Relaxed structures from a DFT study of Se on In's site in free-standing monolayer InSe

They can include metastable forms and reference structures, such as a clean host or a free molecule. Learned potentials proposed many of the starting structures, and made any amorphous part.

A slab (In71Se73, charge +2, net moment 1 μB), relaxed in r2SCAN+rVV10:
144
Lattice="24.0428 0 0 -12.0214 20.8217 0 0 0 21" pbc="T T F"
Se 12.021 16.116 7.727
Se 4.011 2.368 7.831
Se 20.031 2.368 7.831
Se 10 12.687 7.848
Se 14.041 12.687 7.848
Se -7.972 16.141 7.794
Se 7.97 16.141 7.794
Se -9.881 19.565 7.787
Se 9.88 19.565 7.786
Se -5.978 19.66 7.833
Se 5.976 19.659 7.833
Se 8.018 2.313 7.894
Se 12.021 2.309 7.896
Se 16.023 2.313 7.894
Se -1.996 5.786 7.914
Se 1.994 5.786 7.914
Se 6.006 5.792 7.896
Se 10.015 5.775 7.892
Se 14.026 5.775 7.892
Se 18.035 5.792 7.896
Se -0.001 9.25 7.904
Se 8.004 9.239 7.879
Se 12.021 9.232 7.873
Se 16.037 9.239 7.879
Se -3.998 9.252 7.891
Se 3.997 9.252 7.891
Se -5.992 12.701 7.867
Se -1.997 12.721 7.883
Se 1.996 12.721 7.883
Se 5.991 12.701 7.866
Se -3.993 16.188 7.863
Se -0.001 16.194 7.877
Se 3.992 16.188 7.862
Se -1.997 19.667 7.89
Se 1.996 19.667 7.89
Se -0.001 2.399 8.008
In 12.021 20.732 8.465
In 10.014 17.196 9.02
In 14.027 17.196 9.02
In 4.095 0.064 9.057
In 19.947 0.064 9.057
In 10.015 10.377 9.148
In 14.026 10.377 9.148
In 7.996 13.84 9.124
In 12.021 13.814 9.093
In 16.045 13.839 9.124
In -4 13.874 9.15
In 3.999 13.874 9.15
In -6.002 17.334 9.107
In 6 17.334 9.106
In 8.034 0 9.161
In 12.021 0.003 9.179
In 16.008 0 9.161
In 2.11 3.527 9.232
In 6.037 3.49 9.164
In 10.027 3.472 9.176
In 14.014 3.472 9.176
In 18.004 3.49 9.164
In 21.931 3.527 9.232
In 8.023 6.939 9.172
In 12.021 6.928 9.168
In 16.019 6.939 9.172
In -4.016 6.959 9.179
In -0.001 6.96 9.199
In 4.014 6.959 9.179
In -2.003 10.419 9.174
In 2.002 10.419 9.174
In 6.008 10.398 9.163
In 18.033 10.398 9.163
In -0.001 13.884 9.162
In -1.997 17.347 9.157
In 1.996 17.347 9.157
Se 12.021 20.589 11.646
In 4.074 0.125 11.825
In 19.968 0.125 11.825
In 10.038 17.18 11.787
In 14.003 17.18 11.787
In 10.017 10.382 11.935
In 14.025 10.382 11.935
In 12.021 13.814 11.888
In -4.011 13.891 11.936
In -0.001 13.896 11.949
In 4.01 13.891 11.936
In 8.014 13.863 11.915
In 16.027 13.863 11.915
In -6.022 17.349 11.89
In 6.02 17.349 11.89
In -2.005 17.355 11.942
In 2.004 17.355 11.942
In 8.001 0.005 11.953
In 12.021 0.003 11.968
In 16.041 0.005 11.953
In -2.035 3.54 12.008
In 2.033 3.54 12.008
In 6.024 3.492 11.958
In 10.024 3.469 11.963
In 14.018 3.469 11.963
In 18.017 3.492 11.958
In 8.023 6.941 11.959
In 12.021 6.929 11.956
In 16.019 6.941 11.959
In -4.02 6.973 11.967
In -0.001 6.982 11.984
In 4.019 6.973 11.967
In -2.009 10.435 11.961
In 2.008 10.435 11.96
In 6.018 10.416 11.95
In 18.024 10.416 11.95
Se -10.209 19.689 12.89
Se 10.208 19.689 12.89
Se 8.003 2.309 13.232
Se 12.021 2.31 13.247
Se 16.039 2.309 13.232
Se -0.001 2.381 13.228
Se 6.008 5.788 13.238
Se 10.016 5.779 13.24
Se 14.025 5.779 13.239
Se 18.033 5.788 13.238
Se 12.021 9.25 13.224
Se -4.014 9.279 13.24
Se -0.001 9.289 13.247
Se 4.012 9.278 13.24
Se 8.014 9.256 13.231
Se 16.027 9.256 13.23
Se -6.023 12.745 13.214
Se 6.022 12.745 13.214
Se 10.019 12.719 13.19
Se 14.022 12.719 13.19
Se -2.012 12.752 13.228
Se 2.011 12.752 13.228
Se -8.05 16.224 13.176
Se -4.041 16.219 13.201
Se -0.001 16.211 13.226
Se 4.039 16.219 13.201
Se 8.048 16.224 13.176
Se 12.021 16.164 13.161
Se -6.112 19.665 13.18
Se -2.028 19.665 13.228
Se 2.027 19.665 13.228
Se 6.111 19.666 13.18
Se 4.007 2.309 13.252
Se 20.035 2.309 13.252
Se -2.009 5.83 13.273
Se 2.007 5.83 13.273

A slab (In71Se73, charge +2, net moment 1 μB), relaxed in r2SCAN+rVV10:
144
Lattice="24.0428 0 0 -12.0214 20.8217 0 0 0 21" pbc="T T F"
Se 4.032 2.32 7.774
Se 8.016 2.303 7.834
Se 12.028 2.302 7.831
Se 16.039 2.304 7.832
Se 20.022 2.321 7.772
Se -1.997 5.794 7.795
Se 2.009 5.793 7.796
Se 6.008 5.782 7.83
Se 18.046 5.782 7.828
Se 0.006 9.24 7.848
Se -4.008 9.253 7.814
Se 4.019 9.252 7.812
Se 8.014 9.258 7.825
Se 16.041 9.258 7.823
Se -6.009 12.721 7.818
Se 6.02 12.72 7.814
Se 10.02 12.731 7.833
Se 14.035 12.731 7.832
Se -7.999 16.19 7.806
Se 4.024 16.201 7.849
Se 8.011 16.19 7.803
Se 12.027 16.172 7.779
Se -5.996 19.656 7.804
Se -1.997 19.667 7.816
Se 2.007 19.667 7.815
Se 6.007 19.657 7.801
Se 10.015 5.777 7.867
Se 14.041 5.778 7.864
Se 12.028 9.265 7.862
Se -2.006 12.721 7.868
Se 2.017 12.72 7.864
Se -4.013 16.201 7.852
Se 0.005 16.204 7.863
Se 0.006 2.259 8.098
Se -10.057 19.689 8.098
Se 10.068 19.689 8.101
In 4.105 0.055 9.107
In 19.947 0.057 9.106
In 10.023 3.445 9.103
In 14.033 3.446 9.103
In 2.107 3.521 9.103
In 6.019 3.47 9.102
In 18.036 3.471 9.101
In 21.946 3.521 9.101
In -3.996 6.948 9.097
In 0.005 6.917 9.103
In 4.006 6.949 9.097
In 12.029 6.942 9.098
In 7.998 6.952 9.102
In 16.056 6.953 9.102
In -6.001 10.413 9.103
In -2.01 10.388 9.103
In 2.022 10.389 9.103
In 6.01 10.414 9.101
In 10.005 10.422 9.103
In 14.052 10.421 9.104
In -7.999 13.88 9.104
In -4.027 13.882 9.108
In 0.007 13.883 9.102
In 4.038 13.882 9.105
In 8.009 13.88 9.102
In 12.028 13.876 9.106
In 10.027 17.24 9.109
In 14.026 17.242 9.109
In -6.023 17.36 9.112
In -2.01 17.37 9.109
In 2.022 17.37 9.108
In 6.034 17.36 9.109
In -3.995 20.808 9.104
In 0.006 20.809 9.105
In 4.007 20.809 9.102
In 0.006 -0.001 9.395
In 4.155 0.072 11.867
In 19.903 0.07 11.865
In 10.024 3.447 11.891
In 14.032 3.448 11.89
In 6.022 3.473 11.897
In 18.032 3.474 11.896
In 2.144 3.555 11.862
In 21.912 3.554 11.86
In 0.006 6.921 11.892
In 12.029 6.942 11.894
In -4.003 6.959 11.888
In 4.013 6.961 11.889
In 8 6.953 11.889
In 16.055 6.953 11.889
In -6.001 10.412 11.889
In -2.01 10.389 11.891
In 2.022 10.391 11.89
In 6.01 10.414 11.887
In 10.005 10.42 11.89
In 14.051 10.419 11.891
In -7.993 13.868 11.895
In -4.025 13.881 11.896
In 0.007 13.883 11.898
In 4.037 13.881 11.892
In 8.002 13.868 11.893
In 12.028 13.871 11.901
In 10.015 17.191 11.868
In 14.037 17.19 11.868
In -6.02 17.358 11.901
In -2.008 17.369 11.896
In 2.02 17.37 11.894
In 6.031 17.358 11.898
In -3.982 20.809 11.895
In 0.006 20.81 11.891
In 3.995 20.809 11.893
Se 0.004 0.001 12.275
Se 0.007 2.483 13.036
Se -9.866 19.581 13.036
Se 9.874 19.576 13.044
Se 10.015 5.779 13.126
Se 14.04 5.779 13.128
Se 0.007 9.243 13.147
Se 12.028 9.263 13.132
Se -2.004 12.719 13.133
Se 2.017 12.719 13.133
Se 0.007 16.202 13.14
Se 4.03 2.324 13.225
Se 8.019 2.305 13.164
Se 12.028 2.304 13.165
Se 16.036 2.305 13.163
Se 20.025 2.324 13.222
Se -2.006 5.81 13.197
Se 2.018 5.811 13.199
Se 6.008 5.787 13.163
Se 18.045 5.786 13.164
Se -4.009 9.256 13.18
Se 4.021 9.257 13.18
Se 8.013 9.258 13.166
Se 16.041 9.256 13.17
Se -6.005 12.713 13.184
Se 6.015 12.713 13.183
Se 10.017 12.726 13.166
Se 14.037 12.725 13.169
Se -7.99 16.17 13.205
Se -4.008 16.198 13.157
Se 4.02 16.197 13.155
Se 7.999 16.169 13.204
Se 12.026 16.171 13.228
Se -5.976 19.659 13.206
Se -1.989 19.668 13.187
Se 2.002 19.667 13.186
Se 5.988 19.658 13.202

A slab (In71Se73, charge +2, net moment 3 μB), relaxed in r2SCAN+rVV10:
144
Lattice="24.0428 0 0 -12.0214 20.8217 0 0 0 21" pbc="T T F"
Se -9.879 19.582 7.722
Se 8.016 2.312 7.848
Se 4.007 2.37 7.785
Se 6.007 5.795 7.849
Se -6.003 12.697 7.838
Se 10.003 12.716 7.847
Se 14.024 12.718 7.845
Se -7.974 16.14 7.757
Se -3.991 16.182 7.832
Se 11.97 16.162 7.787
Se -5.945 19.652 7.758
Se -1.979 19.668 7.839
Se 12.029 2.301 7.88
Se 16.047 2.301 7.896
Se 20.045 2.306 7.902
Se 0.007 2.364 7.922
Se -1.998 5.755 7.902
Se 2 5.784 7.877
Se 10.008 5.78 7.898
Se 14.038 5.773 7.929
Se 18.05 5.769 7.896
Se -4.005 9.23 7.869
Se -0.004 9.233 7.899
Se 4.011 9.249 7.87
Se 16.04 9.248 7.877
Se 8.007 9.255 7.855
Se 12.017 9.259 7.895
Se -2.006 12.708 7.891
Se 2.011 12.718 7.923
Se 6.015 12.72 7.87
Se 0.011 16.201 7.89
Se 4.022 16.206 7.898
Se 8.011 16.194 7.876
Se 9.98 19.632 7.923
Se 2.024 19.67 7.87
Se 6.039 19.671 7.906
In -11.904 20.756 8.766
In 4.105 0.04 8.981
In 14.036 17.243 8.984
In 6.018 3.484 9.113
In 10.016 3.451 9.137
In 4.011 6.94 9.147
In 12.014 6.942 9.142
In 7.992 6.954 9.141
In -5.994 10.404 9.148
In 6.012 10.407 9.146
In 9.993 10.418 9.14
In 14.038 10.416 9.135
In -7.999 13.86 9.106
In -4.026 13.878 9.123
In -0.011 13.885 9.141
In 8.015 13.874 9.145
In 12.011 13.861 9.111
In -6.011 17.348 9.057
In -2.013 17.364 9.123
In -3.984 20.813 9.108
In 0.012 20.805 9.149
In 20.013 0.03 9.223
In 14.034 3.438 9.158
In 2.062 3.496 9.174
In 18.035 3.465 9.181
In 21.997 3.476 9.222
In -3.996 6.935 9.173
In 0.001 6.92 9.174
In 16.058 6.945 9.157
In -2.016 10.388 9.154
In 2.01 10.383 9.152
In 4.033 13.887 9.152
In 10.023 17.285 9.174
In 2.015 17.369 9.155
In 6.027 17.356 9.175
In 4.016 20.81 9.173
Se -11.892 20.712 11.522
In 4.106 0.106 11.747
In 13.983 17.208 11.75
In -6.037 17.363 11.844
In 10.006 3.449 11.925
In 14.025 3.439 11.947
In 6.007 3.487 11.905
In 4.005 6.94 11.934
In 12.01 6.944 11.937
In 7.989 6.953 11.928
In 16.053 6.952 11.946
In -6.007 10.425 11.934
In -2.025 10.4 11.942
In 2.006 10.387 11.942
In 6.01 10.408 11.933
In 9.993 10.421 11.927
In 14.035 10.425 11.923
In -4.042 13.894 11.909
In -0.021 13.891 11.935
In 4.027 13.888 11.942
In 8.012 13.876 11.933
In 12.003 13.868 11.903
In 16.021 13.889 11.898
In -2.034 17.37 11.909
In 2 17.37 11.942
In -4.022 20.818 11.9
In -0.013 20.805 11.935
In 20.015 0.011 12.004
In 2 3.492 11.954
In 18.033 3.466 11.971
In 22.018 3.481 12.003
In -4.005 6.948 11.96
In -0.004 6.93 11.96
In 9.993 17.335 11.955
In 6.016 17.355 11.96
In 3.999 20.812 11.961
Se -10.142 19.734 12.77
Se -8.053 16.245 13.14
Se -6.081 19.668 13.139
Se 0.007 2.328 13.223
Se 4.01 2.294 13.181
Se 7.99 2.302 13.182
Se 12.006 2.301 13.204
Se 16.026 2.305 13.233
Se 2.01 5.792 13.235
Se 6.004 5.776 13.209
Se 10.001 5.776 13.172
Se 14.026 5.78 13.166
Se 18.035 5.786 13.232
Se 4.012 9.248 13.215
Se -4.022 9.263 13.233
Se -0.01 9.256 13.209
Se 8.009 9.254 13.217
Se 12.017 9.268 13.172
Se 16.028 9.268 13.205
Se -6.034 12.747 13.201
Se -2.034 12.736 13.177
Se 1.997 12.726 13.164
Se 6.015 12.717 13.214
Se 10.019 12.728 13.208
Se 14.02 12.744 13.181
Se -4.056 16.22 13.159
Se -0.027 16.211 13.178
Se 3.998 16.199 13.21
Se 8.006 16.177 13.236
Se 12.037 16.195 13.18
Se 10 19.64 13.233
Se -2.039 19.668 13.203
Se 1.986 19.668 13.234
Se 20.024 2.319 13.278
Se -2.006 5.796 13.257
Se 5.998 19.657 13.255

A slab (In71Se73, net moment 1 μB), relaxed in r2SCAN+rVV10:
144
Lattice="24.0428 0 0 -12.0214 20.8217 0 0 0 21" pbc="T T F"
Se 12.007 2.311 7.83
Se 16.018 2.309 7.834
Se 20.015 2.3 7.826
Se -2.001 5.812 7.799
Se 1.999 5.79 7.842
Se 10 5.774 7.828
Se 14.01 5.776 7.812
Se 18.027 5.78 7.817
Se 8.002 9.242 7.829
Se 12.007 9.244 7.81
Se 16.022 9.249 7.793
Se -4.002 9.268 7.791
Se 0.009 9.257 7.838
Se 4.011 9.263 7.832
Se -5.994 12.718 7.787
Se -1.986 12.733 7.815
Se 2.02 12.736 7.831
Se 6.021 12.738 7.84
Se 10.005 12.714 7.828
Se 14.019 12.719 7.81
Se -7.981 16.174 7.776
Se -3.996 16.2 7.831
Se 0.021 16.203 7.83
Se 11.989 16.177 7.806
Se -5.998 19.659 7.824
Se -1.99 19.666 7.829
Se 2.024 19.669 7.842
Se 3.985 2.31 7.855
Se 7.992 2.309 7.853
Se 5.994 5.769 7.854
Se 4.037 16.212 7.856
Se 8.039 16.221 7.871
Se 6.051 19.676 7.876
Se -0.007 2.293 8.037
Se -10.03 19.665 8.013
Se 10.093 19.706 8.083
In 12.033 0.001 9.109
In 16.043 0.004 9.126
In 5.989 3.46 9.139
In 10.005 3.466 9.112
In 14.011 3.469 9.1
In 18.018 3.473 9.106
In 21.957 3.529 9.112
In -0.005 6.944 9.119
In 8.003 6.932 9.112
In 12.009 6.933 9.091
In 16.015 6.94 9.078
In -4.014 6.961 9.075
In 4 6.955 9.119
In -2.006 10.418 9.089
In 2.011 10.423 9.108
In 6.014 10.419 9.109
In 10.009 10.398 9.097
In 14.018 10.398 9.075
In 18.029 10.407 9.064
In -7.998 13.863 9.065
In -4.001 13.875 9.084
In 0.012 13.888 9.102
In 4.018 13.892 9.118
In 8.022 13.89 9.122
In 12.014 13.865 9.095
In 14.035 17.241 9.071
In -6.01 17.346 9.101
In -1.987 17.353 9.104
In 2.019 17.357 9.119
In -3.995 20.81 9.113
In 4.071 0.014 9.152
In 20.016 0.046 9.209
In 2.041 3.516 9.18
In 10.045 17.307 9.201
In 6.031 17.364 9.153
In 0.066 0.022 9.362
In 18.023 10.408 11.848
In 14.068 17.103 11.826
In 12.038 0.001 11.893
In 16.046 0.005 11.913
In 5.958 3.443 11.929
In 1.988 3.543 11.95
In 9.995 3.464 11.896
In 14.002 3.472 11.884
In 18 3.478 11.894
In 21.872 3.626 11.869
In 7.996 6.925 11.897
In 12.004 6.931 11.877
In 16.005 6.943 11.861
In -4.043 7.003 11.861
In -0.014 6.961 11.91
In 4.002 6.973 11.905
In -2.01 10.427 11.874
In 2.011 10.431 11.892
In 6.018 10.426 11.893
In 10.006 10.39 11.881
In 14.015 10.39 11.858
In -7.981 13.823 11.852
In 12.008 13.848 11.883
In -3.998 13.871 11.869
In 0.013 13.89 11.886
In 4.019 13.894 11.903
In 8.025 13.893 11.908
In -6.003 17.332 11.891
In -1.984 17.351 11.888
In 2.02 17.358 11.903
In 6.037 17.367 11.939
In -7.937 20.793 11.919
In -3.981 20.805 11.9
In 20.062 0.036 11.984
Se 0.44 0.226 12.045
In 10.058 17.357 11.975
Se -0.154 2.6 13.127
Se 18.014 5.81 13.136
Se 16.024 9.254 13.134
Se -5.99 12.697 13.147
Se 14.037 12.7 13.128
Se -3.988 16.18 13.147
Se -9.854 19.391 13.057
Se 3.949 2.278 13.216
Se 7.994 2.3 13.172
Se 12.005 2.314 13.167
Se 16.001 2.327 13.173
Se 19.988 2.37 13.224
Se 5.989 5.775 13.175
Se 10.007 5.778 13.167
Se 14.012 5.787 13.152
Se -2.065 5.9 13.192
Se 2.006 5.863 13.214
Se 8.006 9.241 13.167
Se 12.017 9.244 13.15
Se -4.026 9.295 13.152
Se -0.004 9.287 13.157
Se 4.015 9.286 13.176
Se -1.995 12.734 13.154
Se 2.011 12.74 13.171
Se 6.021 12.733 13.176
Se 10.015 12.695 13.167
Se -7.954 16.096 13.175
Se 12.048 16.128 13.209
Se 0.014 16.197 13.17
Se 4.019 16.203 13.186
Se 8.029 16.19 13.214
Se -5.947 19.628 13.202
Se -1.975 19.658 13.173
Se 2.015 19.67 13.178
Se 6.015 19.679 13.217
Se 10.034 19.671 13.208

A slab (In71Se73, net moment 1 μB), relaxed in r2SCAN+rVV10:
144
Lattice="24.0428 0 0 -12.0214 20.8217 0 0 0 21" pbc="T T F"
Se 9.868 19.578 7.476
Se 10.014 12.698 7.647
Se 7.957 16.128 7.561
Se 3.976 16.179 7.648
Se 12.073 16.155 7.583
Se 5.949 19.664 7.594
Se 7.984 2.318 7.742
Se 12.01 2.317 7.706
Se 16.037 2.327 7.696
Se 20.093 2.393 7.719
Se 5.991 5.766 7.743
Se 10.007 5.775 7.709
Se 14.027 5.782 7.695
Se 18.044 5.793 7.705
Se -3.989 9.241 7.712
Se 3.985 9.219 7.723
Se 8.001 9.231 7.694
Se 12.023 9.238 7.678
Se 16.041 9.244 7.688
Se -5.994 12.713 7.685
Se -2.001 12.711 7.709
Se 1.989 12.701 7.698
Se 5.986 12.687 7.663
Se 14.046 12.701 7.657
Se -7.992 16.181 7.676
Se -4.01 16.199 7.703
Se -0.016 16.192 7.69
Se -9.975 19.625 7.689
Se -6.045 19.681 7.746
Se -2.028 19.673 7.714
Se 1.977 19.672 7.683
Se -0.002 2.312 7.847
Se 3.947 2.334 7.832
Se -1.98 5.737 7.83
Se 0.001 9.217 7.751
Se 1.978 5.704 7.867
In 11.892 20.665 8.659
In 19.973 0.02 8.822
In 9.998 17.261 8.758
In 16.01 0.002 8.944
In 10.015 10.391 8.946
In 7.998 13.848 8.907
In -8.002 13.864 8.948
In 3.998 13.869 8.942
In 12.029 13.855 8.903
In 5.999 17.345 8.868
In 1.992 17.352 8.948
In 7.998 0.003 9.01
In 12.004 0.004 8.98
In 10.007 3.468 8.994
In 14.022 3.472 8.972
In 18.039 3.486 8.981
In -4.006 6.94 9.015
In 4.002 6.925 9.042
In 8.004 6.928 8.992
In 12.019 6.932 8.97
In 16.033 6.936 8.974
In -5.999 10.402 8.969
In -1.998 10.402 9.003
In 1.998 10.398 9.005
In 5.996 10.386 8.97
In 14.03 10.395 8.95
In -4.004 13.879 8.973
In -0.002 13.879 8.974
In -6.013 17.349 8.986
In 14.034 17.299 8.954
In -2.009 17.354 8.98
In 3.993 0.012 9.064
In 5.996 3.472 9.051
In -0.002 6.938 9.103
In 1.986 3.431 9.249
In -1.995 3.458 9.196
Se 11.859 20.815 11.309
In 10.063 17.245 11.523
In 19.975 0.095 11.591
In 16.048 0.01 11.733
In 10.022 10.407 11.73
In 14.028 10.405 11.734
In -8.008 13.884 11.733
In 4.019 13.896 11.726
In 8.029 13.892 11.695
In 12.037 13.868 11.69
In -9.997 17.372 11.735
In 2.015 17.362 11.732
In 6.029 17.364 11.653
In 3.987 0.011 11.849
In 8.014 0.008 11.795
In 12.03 0.007 11.765
In 5.995 3.48 11.836
In 10.018 3.472 11.779
In 14.03 3.473 11.757
In 18.055 3.493 11.768
In 8.015 6.941 11.778
In 12.024 6.939 11.755
In 16.033 6.942 11.759
In -4.009 6.974 11.795
In 4.022 6.975 11.822
In -6.009 10.425 11.753
In -1.999 10.427 11.789
In 2.012 10.429 11.791
In 6.022 10.431 11.754
In -4.004 13.891 11.758
In 0.008 13.896 11.759
In -6.008 17.354 11.771
In -1.996 17.361 11.765
In 0.002 6.966 11.887
In -1.861 3.453 11.999
In 1.892 3.448 12.056
Se 10.179 19.723 12.573
Se 12.003 16.198 12.943
Se 8.065 16.251 12.92
Se 12.034 2.316 13.042
Se 16.042 2.311 13.018
Se 20.025 2.273 13.039
Se 10.029 5.791 13.045
Se 14.027 5.786 13.032
Se 8.027 9.273 13.027
Se 12.023 9.262 13.016
Se 16.026 9.263 13.023
Se -6.016 12.74 13.026
Se 10.027 12.74 12.976
Se 14.021 12.729 12.996
Se -1.998 12.755 13.042
Se 2.027 12.765 13.032
Se 6.039 12.767 13.001
Se -8.019 16.185 13.024
Se -3.999 16.201 13.039
Se 0.023 16.214 13.028
Se 4.052 16.224 12.976
Se -10.034 19.634 13.046
Se -1.987 19.668 13.048
Se 2.035 19.67 13.015
Se 6.08 19.661 12.955
Se 4.036 2.305 13.144
Se 8.028 2.317 13.073
Se 6.031 5.806 13.09
Se 18.024 5.794 13.054
Se -2.05 5.865 13.122
Se 2.048 5.875 13.139
Se -4.022 9.297 13.059
Se 0.006 9.319 13.097
Se 4.035 9.311 13.067
Se -6.003 19.653 13.067
Se -0.006 2.576 13.524

A slab (In71Se73, net moment 1 μB), relaxed in r2SCAN+rVV10:
144
Lattice="24.0428 0 0 -12.0214 20.8217 0 0 0 21" pbc="T T F"
Se -9.865 19.574 7.475
Se 14.033 12.696 7.65
Se -7.951 16.125 7.561
Se 11.974 16.15 7.579
Se -5.946 19.663 7.596
Se 8.009 2.325 7.697
Se 12.036 2.316 7.707
Se 16.061 2.316 7.741
Se 3.953 2.389 7.72
Se 6.002 5.79 7.706
Se 10.02 5.781 7.697
Se 14.039 5.774 7.71
Se 18.055 5.766 7.742
Se -3.982 9.219 7.723
Se 3.993 9.24 7.713
Se 8.005 9.241 7.69
Se 12.023 9.237 7.68
Se 16.045 9.23 7.696
Se -5.982 12.685 7.665
Se -1.985 12.7 7.7
Se 2.005 12.71 7.71
Se 5.998 12.71 7.685
Se 10.001 12.698 7.658
Se -3.972 16.177 7.651
Se 0.019 16.19 7.691
Se 4.013 16.197 7.703
Se 7.995 16.178 7.674
Se 9.978 19.621 7.684
Se -1.974 19.67 7.684
Se 2.031 19.671 7.714
Se 6.047 19.678 7.74
Se 0.005 2.31 7.845
Se 20.099 2.333 7.828
Se 1.984 5.734 7.829
Se 0.003 9.216 7.752
Se -1.975 5.704 7.865
In -11.89 20.662 8.656
In 4.071 0.017 8.825
In 14.049 17.256 8.754
In 8.037 0 8.945
In 14.032 10.389 8.948
In -7.993 13.847 8.91
In -3.994 13.868 8.944
In 8.006 13.862 8.948
In 12.017 13.852 8.903
In -5.996 17.343 8.87
In -1.988 17.35 8.95
In 12.042 0.003 8.98
In 16.049 0.001 9.008
In 6.006 3.483 8.982
In 10.024 3.471 8.973
In 14.039 3.466 8.994
In 18.051 3.471 9.048
In -3.998 6.924 9.041
In 4.009 6.938 9.015
In 8.013 6.934 8.976
In 12.027 6.93 8.972
In 16.043 6.926 8.993
In -5.992 10.385 8.971
In -1.994 10.396 9.005
In 2.002 10.401 9.004
In 6.003 10.4 8.97
In 10.016 10.393 8.952
In 0.006 13.878 8.976
In 4.008 13.877 8.973
In 6.017 17.348 8.983
In 10.013 17.295 8.95
In 2.012 17.352 8.98
In 20.052 0.01 9.058
In 0.006 6.936 9.102
In 22.06 3.43 9.246
In 1.997 3.455 9.196
Se 0.183 0.009 11.305
In 13.984 17.238 11.52
In 4.069 0.091 11.593
In 8 0.009 11.734
In 10.018 10.403 11.736
In 14.025 10.405 11.733
In -4.015 13.894 11.728
In 8.013 13.884 11.733
In 12.009 13.866 11.69
In 16.018 13.892 11.698
In -6.025 17.364 11.655
In -2.011 17.361 11.734
In 10.004 17.372 11.731
In 12.018 0.005 11.765
In 16.035 0.007 11.794
In 20.06 0.011 11.842
In 5.99 3.49 11.768
In 10.016 3.471 11.758
In 14.029 3.47 11.78
In 18.051 3.479 11.833
In 8.014 6.939 11.761
In 12.023 6.937 11.757
In 16.032 6.94 11.779
In -4.019 6.975 11.821
In 4.012 6.973 11.795
In -6.018 10.43 11.756
In -2.008 10.428 11.792
In 2.004 10.425 11.79
In 6.014 10.425 11.754
In -0.004 13.895 11.76
In 4.008 13.89 11.758
In 2.001 17.359 11.765
In 6.013 17.354 11.768
In 0.002 6.964 11.886
In 1.862 3.452 11.999
In -1.889 3.446 12.052
Se -10.177 19.716 12.573
Se 12.043 16.196 12.942
Se -8.062 16.252 12.923
Se 4.019 2.271 13.039
Se 8.004 2.31 13.019
Se 12.013 2.315 13.042
Se 10.02 5.784 13.034
Se 14.018 5.789 13.046
Se 8.02 9.261 13.024
Se 12.023 9.261 13.018
Se 16.02 9.271 13.03
Se 6.021 12.74 13.026
Se 10.025 12.727 12.997
Se 14.02 12.74 12.977
Se -6.035 12.766 13.003
Se -2.022 12.764 13.034
Se 2.003 12.754 13.043
Se -4.048 16.223 12.978
Se -0.018 16.213 13.029
Se 4.005 16.201 13.038
Se 8.025 16.188 13.021
Se 10.049 19.641 13.032
Se -6.075 19.661 12.956
Se -2.03 19.669 13.017
Se 1.994 19.667 13.047
Se 16.019 2.316 13.072
Se 20.011 2.303 13.14
Se 6.022 5.791 13.054
Se 18.017 5.804 13.089
Se -2.045 5.874 13.137
Se 2.053 5.864 13.121
Se -4.031 9.31 13.068
Se -0.002 9.316 13.097
Se 4.027 9.296 13.059
Se 6.011 19.652 13.065
Se 0.007 2.578 13.525
